Relaxed structures from a DFT study of P on Ge's site at the 30° Shockley partial in Ge (Fd-3m)

They can include metastable forms and reference structures, such as a clean host or a free molecule. Learned potentials proposed many of the starting structures, and made any amorphous part.

The defect in the perfect supercell (Ge575P), relaxed in r2SCAN:
576
Lattice="20.8635 -19.6703 0 20.8635 19.6703 0 0 0 16.0607" pbc="T T T"
Ge 20.864 -17.21 0
Ge 23.182 -16.39 0.001
Ge 16.227 -13.933 0
Ge 23.182 -13.932 0
Ge 18.545 -13.113 0.001
Ge 25.5 -13.113 0
Ge 11.591 -10.655 0.001
Ge 18.545 -10.655 0
Ge 25.499 -10.655 -0.001
Ge 13.908 -9.835 0.001
Ge 20.863 -9.834 0.001
Ge 27.819 -9.836 0.002
Ge 13.909 -7.377 0.001
Ge 20.864 -7.376 0
Ge 9.272 -6.557 0.002
Ge 16.227 -6.556 0.001
Ge 23.182 -6.555 0
Ge 30.154 -6.543 0.01
Ge 9.272 -4.099 0.001
Ge 16.226 -4.098 0.001
Ge 23.179 -4.097 0
Ge 30.125 -4.091 0.002
Ge 37.1 -4.089 0.009
Ge 4.637 -3.278 0.002
Ge 11.59 -3.279 0.002
Ge 18.543 -3.277 0.001
Ge 25.496 -3.276 0.001
Ge 32.448 -3.3 0.01
Ge 4.636 -0.82 0.001
Ge 11.59 -0.821 0.001
Ge 18.544 -0.819 0.001
Ge 25.497 -0.818 0
Ge 39.411 -0.816 0.001
Ge 0.002 0.003 0.001
Ge 6.954 0 0.001
Ge 13.908 -0.001 0.002
Ge 20.861 0.001 0.001
Ge 27.814 0.002 0.001
Ge 34.773 0 0.002
Ge 6.954 2.458 0.001
Ge 13.908 2.457 0.002
Ge 20.863 2.459 0.001
Ge 27.817 2.46 0
Ge 34.773 2.459 -0.001
Ge 9.271 3.276 0.001
Ge 16.225 3.278 0.003
Ge 23.18 3.279 0.001
Ge 30.136 3.277 0
Ge 37.091 3.278 0
Ge 9.27 5.734 0.001
Ge 16.228 5.736 0.003
Ge 23.182 5.737 0.001
Ge 30.137 5.736 0
Ge 11.589 6.546 0.002
Ge 18.546 6.555 0.002
Ge 25.499 6.557 0.001
Ge 32.454 6.557 0.001
Ge 11.585 9.004 0.009
Ge 18.549 9.013 0.002
Ge 25.5 9.015 0.001
Ge 20.866 9.835 0.002
Ge 27.818 9.835 0.001
Ge 20.865 12.293 0.003
Ge 27.817 12.293 0.001
Ge 23.182 13.115 0.003
Ge 23.183 15.572 0.002
Ge 18.555 16.398 0.002
Ge 19.705 -16.39 2.009
Ge 19.705 -13.932 2.007
Ge 26.657 -13.935 2.008
Ge 15.068 -13.113 2.008
Ge 22.023 -13.112 2.008
Ge 15.068 -10.655 2.008
Ge 22.023 -10.654 2.007
Ge 28.973 -10.659 2.01
Ge 10.431 -9.835 2.009
Ge 17.386 -9.835 2.008
Ge 24.341 -9.834 2.008
Ge 10.431 -7.377 2.009
Ge 17.386 -7.376 2.008
Ge 24.349 -7.377 2.002
Ge 31.289 -7.382 2.018
Ge 12.749 -6.557 2.009
Ge 19.704 -6.555 2.008
Ge 26.67 -6.555 2.002
Ge 33.594 -6.543 2.003
Ge 5.796 -4.099 2.009
Ge 12.749 -4.099 2.009
Ge 19.703 -4.097 2.008
Ge 26.656 -4.098 2.007
Ge 33.617 -4.09 2.018
Ge 8.113 -3.279 2.009
Ge 15.067 -3.278 2.009
Ge 22.02 -3.277 2.008
Ge 28.97 -3.274 2.014
Ge 35.934 -3.272 2.014
Ge 1.159 -0.819 2.008
Ge 8.113 -0.821 2.009
Ge 15.067 -0.82 2.009
Ge 22.021 -0.819 2.008
Ge 28.976 -0.817 2.007
Ge 35.934 -0.815 2.01
Ge 3.477 0 2.009
Ge 10.431 -0.001 2.009
Ge 17.384 0.001 2.01
Ge 24.338 0.002 2.009
Ge 31.298 -0.012 2.002
Ge 38.252 0.004 2.01
Ge 3.477 2.458 2.008
Ge 10.431 2.458 2.009
Ge 17.386 2.459 2.009
Ge 24.34 2.46 2.008
Ge 31.299 2.451 2.002
Ge 38.251 2.461 2.008
Ge 5.794 3.277 2.009
Ge 12.748 3.276 2.009
Ge 19.703 3.279 2.009
Ge 26.657 3.279 2.009
Ge 33.613 3.278 2.008
Ge 12.749 5.734 2.01
Ge 19.705 5.736 2.009
Ge 26.659 5.737 2.008
Ge 33.614 5.737 2.007
Ge 8.111 6.554 2.01
Ge 15.061 6.566 2.002
Ge 22.022 6.557 2.009
Ge 28.977 6.556 2.008
Ge 15.065 9.032 2.004
Ge 22.023 9.015 2.009
Ge 28.977 9.014 2.009
Ge 10.427 9.831 2.014
Ge 17.386 9.835 2.007
Ge 24.341 9.835 2.009
Ge 17.37 12.291 2.005
Ge 24.34 12.293 2.01
Ge 19.694 13.116 2.002
Ge 26.658 13.113 2.01
Ge 19.706 15.573 2.01
Ge 22.024 16.393 2.009
Ge 20.864 -17.21 4.016
Ge 23.181 -16.391 4.016
Ge 16.228 -13.931 4.015
Ge 23.181 -13.933 4.015
Ge 18.546 -13.112 4.016
Ge 25.498 -13.114 4.016
Ge 11.591 -10.655 4.015
Ge 18.546 -10.654 4.015
Ge 25.498 -10.656 4.015
Ge 13.909 -9.835 4.016
Ge 20.864 -9.834 4.015
Ge 27.815 -9.836 4.017
Ge 13.909 -7.377 4.016
Ge 20.867 -7.376 4.013
Ge 27.816 -7.379 4.016
Ge 9.271 -6.557 4.017
Ge 16.227 -6.556 4.016
Ge 23.186 -6.555 4.012
Ge 30.13 -6.553 4.022
Ge 9.272 -4.099 4.016
Ge 16.227 -4.098 4.016
Ge 23.18 -4.098 4.015
Ge 30.134 -4.096 4.017
Ge 37.094 -4.095 4.018
Ge 4.636 -3.279 4.017
Ge 11.59 -3.279 4.017
Ge 18.543 -3.276 4.017
Ge 25.497 -3.277 4.016
Ge 32.449 -3.274 4.022
Ge 4.636 -0.821 4.016
Ge 11.59 -0.821 4.016
Ge 18.544 -0.817 4.017
Ge 25.499 -0.819 4.014
Ge 32.456 -0.817 4.016
Ge 39.411 -0.817 4.016
Ge 0.001 0.002 4.017
Ge 6.954 -0.001 4.017
Ge 13.908 0 4.017
Ge 20.861 0.001 4.017
Ge 27.816 0.002 4.016
Ge 34.773 0.004 4.017
Ge 6.953 2.457 4.016
Ge 13.908 2.458 4.016
Ge 20.863 2.459 4.016
Ge 27.818 2.46 4.015
Ge 34.774 2.461 4.015
Ge 9.271 3.276 4.017
Ge 16.223 3.284 4.014
Ge 23.18 3.279 4.017
Ge 30.137 3.274 4.013
Ge 37.091 3.281 4.016
Ge 9.271 5.734 4.016
Ge 16.224 5.745 4.012
Ge 23.181 5.737 4.017
Ge 30.138 5.733 4.013
Ge 11.588 6.553 4.017
Ge 18.543 6.558 4.016
Ge 25.499 6.557 4.017
Ge 32.454 6.556 4.016
Ge 11.589 9.011 4.018
Ge 18.545 9.016 4.016
Ge 25.499 9.015 4.017
Ge 13.904 9.835 4.017
Ge 20.862 9.836 4.016
Ge 27.817 9.834 4.017
Ge 13.913 12.291 4.008
Ge 20.855 12.294 4.012
Ge 27.816 12.292 4.018
Ge 16.225 13.118 4.017
Ge 23.175 13.114 4.015
Ge 23.182 15.572 4.016
Ge 18.548 16.396 4.017
Ge 19.705 -16.39 6.024
Ge 19.704 -13.932 6.023
Ge 26.657 -13.935 6.023
Ge 15.068 -13.112 6.024
Ge 22.022 -13.113 6.024
Ge 15.069 -10.654 6.023
Ge 22.021 -10.655 6.023
Ge 28.974 -10.658 6.023
Ge 10.431 -9.836 6.024
Ge 17.387 -9.834 6.023
Ge 24.339 -9.835 6.023
Ge 10.432 -7.377 6.024
Ge 17.389 -7.376 6.023
Ge 24.339 -7.377 6.022
Ge 31.294 -7.379 6.022
Ge 12.749 -6.557 6.024
Ge 19.708 -6.555 6.023
Ge 26.655 -6.555 6.023
Ge 33.608 -6.553 6.024
Ge 5.795 -4.099 6.024
Ge 12.75 -4.098 6.024
Ge 19.704 -4.097 6.023
Ge 26.656 -4.098 6.022
Ge 33.616 -4.096 6.022
Ge 8.113 -3.279 6.024
Ge 15.067 -3.278 6.024
Ge 22.021 -3.277 6.023
Ge 28.972 -3.275 6.023
Ge 35.932 -3.273 6.024
Ge 1.16 -0.819 6.024
Ge 8.113 -0.821 6.024
Ge 15.067 -0.82 6.024
Ge 22.022 -0.819 6.023
Ge 28.976 -0.817 6.022
Ge 35.934 -0.816 6.023
Ge 3.477 0 6.024
Ge 10.43 -0.001 6.024
Ge 17.383 0.006 6.024
Ge 24.339 0.001 6.023
Ge 31.293 0.003 6.023
Ge 38.251 0.004 6.024
Ge 3.476 2.458 6.023
Ge 10.43 2.457 6.024
Ge 17.383 2.466 6.024
Ge 24.341 2.459 6.023
Ge 31.296 2.46 6.023
Ge 38.251 2.461 6.023
Ge 5.794 3.277 6.024
Ge 12.748 3.277 6.024
Ge 19.702 3.281 6.024
Ge 26.658 3.279 6.023
Ge 33.613 3.28 6.023
Ge 12.749 5.735 6.024
Ge 19.703 5.739 6.024
Ge 26.659 5.737 6.023
Ge 33.614 5.738 6.023
Ge 8.111 6.554 6.024
Ge 15.065 6.558 6.024
Ge 22.02 6.558 6.024
Ge 28.978 6.552 6.024
Ge 15.069 9.016 6.023
Ge 22.021 9.016 6.024
Ge 28.978 9.012 6.023
Ge 10.427 9.833 6.024
Ge 17.385 9.836 6.024
Ge 24.338 9.836 6.024
Ge 17.386 12.293 6.024
Ge 24.333 12.293 6.024
Ge 19.702 13.116 6.024
Ge 26.653 13.113 6.025
Ge 19.706 15.573 6.024
Ge 22.023 16.393 6.024
Ge 20.863 -17.21 8.031
Ge 23.181 -16.391 8.031
Ge 16.228 -13.931 8.03
Ge 23.18 -13.933 8.031
Ge 18.546 -13.112 8.031
Ge 25.498 -13.114 8.031
Ge 11.591 -10.655 8.031
Ge 18.546 -10.654 8.031
Ge 25.497 -10.656 8.03
Ge 13.909 -9.835 8.031
Ge 20.863 -9.834 8.031
Ge 27.814 -9.836 8.029
Ge 13.91 -7.377 8.031
Ge 20.866 -7.376 8.032
Ge 27.815 -7.378 8.029
Ge 9.271 -6.557 8.031
Ge 16.228 -6.556 8.031
Ge 23.185 -6.555 8.033
Ge 30.129 -6.553 8.024
Ge 9.272 -4.099 8.031
Ge 16.227 -4.098 8.031
Ge 23.18 -4.098 8.03
Ge 30.134 -4.096 8.028
Ge 37.094 -4.095 8.028
Ge 4.636 -3.279 8.032
Ge 11.59 -3.279 8.032
Ge 18.544 -3.276 8.031
Ge 25.496 -3.277 8.03
Ge 32.449 -3.273 8.024
Ge 4.636 -0.82 8.031
Ge 11.59 -0.82 8.031
Ge 18.544 -0.818 8.03
Ge 25.499 -0.819 8.031
Ge 32.456 -0.817 8.029
Ge 39.41 -0.817 8.03
Ge 0.001 0.002 8.031
Ge 6.953 -0.001 8.032
Ge 13.908 0 8.032
Ge 20.862 0.001 8.031
Ge 27.816 0.002 8.03
Ge 34.773 0.004 8.029
Ge 6.953 2.457 8.031
Ge 13.908 2.458 8.031
Ge 20.863 2.459 8.03
Ge 27.818 2.46 8.031
Ge 34.774 2.461 8.03
Ge 9.271 3.276 8.031
Ge 16.223 3.285 8.035
Ge 23.18 3.279 8.031
Ge 30.137 3.274 8.034
Ge 37.091 3.281 8.031
Ge 9.27 5.734 8.03
Ge 16.223 5.746 8.036
Ge 23.181 5.737 8.03
Ge 30.138 5.734 8.032
Ge 11.588 6.553 8.031
Ge 18.543 6.558 8.033
Ge 25.499 6.557 8.031
Ge 32.454 6.557 8.031
Ge 11.589 9.011 8.028
Ge 18.544 9.016 8.031
Ge 25.5 9.015 8.031
Ge 13.904 9.835 8.031
Ge 20.861 9.836 8.033
Ge 27.818 9.834 8.031
Ge 13.912 12.291 8.039
Ge 20.854 12.294 8.036
Ge 27.817 12.292 8.03
Ge 16.225 13.118 8.031
Ge 23.174 13.114 8.035
Ge 23.181 15.572 8.031
Ge 18.547 16.396 8.031
Ge 19.705 -16.39 10.039
Ge 19.705 -13.932 10.038
Ge 26.656 -13.935 10.038
Ge 15.068 -13.113 10.039
Ge 22.023 -13.112 10.039
Ge 15.068 -10.655 10.038
Ge 22.022 -10.654 10.038
Ge 28.973 -10.659 10.036
Ge 10.431 -9.835 10.039
Ge 17.386 -9.834 10.039
Ge 24.341 -9.834 10.039
Ge 10.431 -7.377 10.038
Ge 17.387 -7.376 10.038
Ge 24.348 -7.377 10.042
Ge 31.288 -7.382 10.027
Ge 12.749 -6.557 10.039
Ge 19.704 -6.555 10.039
Ge 26.669 -6.554 10.043
Ge 33.593 -6.542 10.046
Ge 5.796 -4.099 10.039
Ge 12.749 -4.099 10.039
Ge 19.703 -4.097 10.038
Ge 26.655 -4.097 10.038
Ge 33.617 -4.09 10.027
Ge 8.113 -3.279 10.039
Ge 15.067 -3.278 10.039
Ge 22.02 -3.277 10.038
Ge 28.97 -3.273 10.031
Ge 35.934 -3.272 10.034
Ge 1.159 -0.819 10.039
Ge 8.113 -0.82 10.039
Ge 15.067 -0.82 10.038
Ge 22.021 -0.819 10.038
Ge 28.975 -0.817 10.038
Ge 35.934 -0.815 10.036
Ge 3.477 0 10.04
Ge 10.431 -0.001 10.04
Ge 17.384 0.001 10.038
Ge 24.338 0.002 10.038
Ge 31.297 -0.01 10.043
Ge 38.252 0.004 10.038
Ge 3.476 2.458 10.039
Ge 10.431 2.458 10.039
Ge 17.386 2.459 10.038
Ge 24.34 2.46 10.038
Ge 31.299 2.452 10.042
Ge 38.251 2.461 10.038
Ge 5.794 3.277 10.039
Ge 12.749 3.276 10.039
Ge 19.703 3.279 10.039
Ge 26.657 3.279 10.038
Ge 33.613 3.278 10.039
Ge 12.749 5.735 10.037
Ge 19.705 5.737 10.038
Ge 26.659 5.737 10.038
Ge 33.614 5.737 10.039
Ge 8.111 6.554 10.038
Ge 15.061 6.567 10.048
Ge 22.022 6.557 10.039
Ge 28.977 6.556 10.039
Ge 15.064 9.033 10.044
Ge 22.023 9.015 10.038
Ge 28.977 9.014 10.038
Ge 10.426 9.831 10.034
Ge 17.386 9.836 10.042
Ge 24.341 9.835 10.039
Ge 17.368 12.291 10.044
Ge 24.34 12.293 10.038
Ge 19.692 13.116 10.048
Ge 26.658 13.113 10.039
Ge 19.706 15.574 10.037
Ge 22.024 16.393 10.04
Ge 20.864 -17.21 12.046
Ge 23.182 -16.39 12.047
Ge 16.227 -13.933 12.046
Ge 23.181 -13.932 12.046
Ge 18.545 -13.113 12.046
Ge 25.5 -13.113 12.046
Ge 11.591 -10.655 12.046
Ge 18.545 -10.655 12.046
Ge 25.498 -10.655 12.046
Ge 13.909 -9.835 12.046
Ge 20.863 -9.834 12.046
Ge 27.818 -9.836 12.044
Ge 13.909 -7.377 12.046
Ge 20.864 -7.376 12.046
Ge 9.272 -6.557 12.047
Ge 16.227 -6.556 12.046
Ge 23.182 -6.555 12.046
Ge 30.152 -6.542 12.034
Ge 9.272 -4.099 12.046
Ge 16.226 -4.098 12.046
Ge 23.179 -4.098 12.045
Ge 30.124 -4.09 12.043
Ge 37.1 -4.089 12.038
Ge 4.637 -3.278 12.047
Ge 11.59 -3.279 12.047
Ge 18.544 -3.277 12.046
Ge 25.496 -3.276 12.045
Ge 32.446 -3.299 12.034
Ge 4.636 -0.82 12.046
Ge 11.59 -0.821 12.046
Ge 18.544 -0.819 12.046
Ge 25.497 -0.818 12.045
Ge 39.41 -0.816 12.045
Ge 0.002 0.003 12.047
Ge 6.954 0 12.047
Ge 13.908 -0.001 12.047
Ge 20.861 0.001 12.046
Ge 27.814 0.002 12.045
Ge 34.773 0 12.044
Ge 6.953 2.458 12.046
Ge 13.909 2.457 12.046
Ge 20.863 2.459 12.046
Ge 27.817 2.46 12.046
Ge 34.773 2.46 12.046
Ge 9.271 3.276 12.047
Ge 16.226 3.277 12.046
Ge 23.18 3.279 12.046
Ge 30.136 3.277 12.046
Ge 37.091 3.278 12.046
Ge 9.27 5.734 12.045
Ge 16.228 5.736 12.045
Ge 23.182 5.737 12.046
Ge 30.137 5.736 12.046
Ge 11.588 6.546 12.046
Ge 18.546 6.555 12.047
Ge 25.499 6.557 12.046
Ge 32.454 6.557 12.046
Ge 11.585 9.004 12.038
Ge 18.549 9.013 12.046
Ge 25.5 9.015 12.046
Ge 20.865 9.835 12.047
Ge 27.818 9.834 12.046
Ge 20.865 12.293 12.046
Ge 27.817 12.293 12.046
Ge 23.182 13.115 12.047
Ge 23.183 15.572 12.046
Ge 18.555 16.398 12.046
Ge 27.829 -7.38 12.056
Ge 32.462 -0.83 12.056
Ge 13.894 9.832 12.069
Ge 13.894 12.305 12.07
Ge 16.226 13.129 12.069
Ge 19.701 -16.395 14.054
Ge 19.702 -13.936 14.053
Ge 26.663 -13.927 14.053
Ge 15.068 -13.113 14.054
Ge 22.021 -13.114 14.054
Ge 15.068 -10.655 14.053
Ge 22.02 -10.656 14.053
Ge 28.981 -10.64 14.053
Ge 10.431 -9.835 14.054
Ge 17.386 -9.834 14.054
Ge 24.339 -9.835 14.054
Ge 10.431 -7.377 14.054
Ge 17.386 -7.376 14.053
Ge 24.34 -7.378 14.053
Ge 31.322 -7.368 14.051
Ge 12.749 -6.557 14.054
Ge 19.704 -6.555 14.054
Ge 26.658 -6.554 14.053
P 33.612 -6.556 14.055
Ge 5.796 -4.099 14.054
Ge 12.749 -4.099 14.054
Ge 19.703 -4.097 14.053
Ge 26.654 -4.096 14.053
Ge 33.615 -4.127 14.051
Ge 8.113 -3.279 14.055
Ge 15.067 -3.278 14.054
Ge 22.02 -3.277 14.054
Ge 28.969 -3.273 14.054
Ge 35.945 -3.298 14.054
Ge 1.161 -0.817 14.054
Ge 8.113 -0.821 14.054
Ge 15.067 -0.82 14.054
Ge 22.021 -0.819 14.053
Ge 28.974 -0.816 14.053
Ge 35.919 -0.829 14.053
Ge 3.48 0.003 14.055
Ge 10.431 -0.002 14.055
Ge 17.384 0.001 14.054
Ge 24.338 0.002 14.054
Ge 31.292 -0.001 14.053
Ge 38.245 -0.01 14.054
Ge 3.479 2.462 14.054
Ge 10.43 2.456 14.054
Ge 17.385 2.46 14.054
Ge 24.34 2.46 14.053
Ge 31.297 2.459 14.053
Ge 38.245 2.453 14.053
Ge 5.798 3.283 14.055
Ge 12.748 3.274 14.055
Ge 19.703 3.278 14.054
Ge 26.657 3.279 14.054
Ge 33.613 3.279 14.054
Ge 12.749 5.732 14.054
Ge 19.706 5.736 14.054
Ge 26.659 5.737 14.054
Ge 33.614 5.738 14.053
Ge 15.067 6.547 14.055
Ge 8.121 6.565 14.054
Ge 22.023 6.556 14.055
Ge 28.977 6.556 14.054
Ge 15.077 9.005 14.054
Ge 22.024 9.014 14.054
Ge 28.977 9.014 14.054
Ge 10.454 9.829 14.054
Ge 17.392 9.832 14.055
Ge 24.341 9.835 14.055
Ge 17.399 12.289 14.054
Ge 24.34 12.293 14.055
Ge 19.714 13.117 14.055
Ge 26.658 13.113 14.055
Ge 19.709 15.575 14.054
Ge 22.027 16.395 14.055
Ge 27.831 -7.38 16.048
Ge 32.462 -0.831 16.048
Ge 13.895 9.83 16.041
Ge 13.898 12.302 16.039
Ge 16.228 13.128 16.041
